Relaxed structures from a DFT study of gaseous P(OMe)2; name: dimethoxophosphorus

They can include metastable forms and fragments. An ion may have rearranged or come apart. Learned potentials proposed many of the starting structures.

The neutral form of P(OMe)2 (2 C, 6 H, 2 O and 1 P atoms, doublet), relaxed in ωB97X-D3(BJ):
11
pbc="F F F"
P -0.781 1.063 -1.153
C -1.355 -1.18 0.163
O -0.894 -0.56 -1.04
H -2.362 -0.83 0.412
H -1.375 -2.255 -0.016
H -0.684 -0.959 0.998
C 1.55 0.914 0.125
O 0.231 1.462 0.061
H 2.037 1.347 0.999
H 2.115 1.172 -0.776
H 1.517 -0.174 0.226

The cation of P(OMe)2 (2 C, 6 H, 2 O and 1 P atoms, charge +1, singlet), relaxed in ωB97X-D3(BJ):
11
pbc="F F F"
P 0.145 0.633 1.212
C 2.139 -0.044 -0.575
O 1.562 0.516 0.658
H 2.595 0.794 -1.097
H 1.355 -0.513 -1.164
H 2.889 -0.759 -0.251
C -2.234 -0.129 0.259
O -0.77 -0.013 0.145
H -2.647 0.397 -0.598
H -2.458 -1.192 0.216
H -2.576 0.311 1.196

The anion of P(OMe)2 (2 C, 6 H, 2 O and 1 P atoms, charge -1, singlet), relaxed in ωB97X-D3(BJ):
11
pbc="F F F"
P -0.85 0.97 -0.989
C -1.294 -1.472 -0.028
O -0.624 -0.734 -1.018
H -2.367 -1.231 -0.012
H -1.164 -2.544 -0.239
H -0.891 -1.261 0.973
C 1.488 1.251 0.254
O 0.093 1.343 0.399
H 1.964 1.63 1.17
H 1.836 1.837 -0.609
H 1.808 0.211 0.099
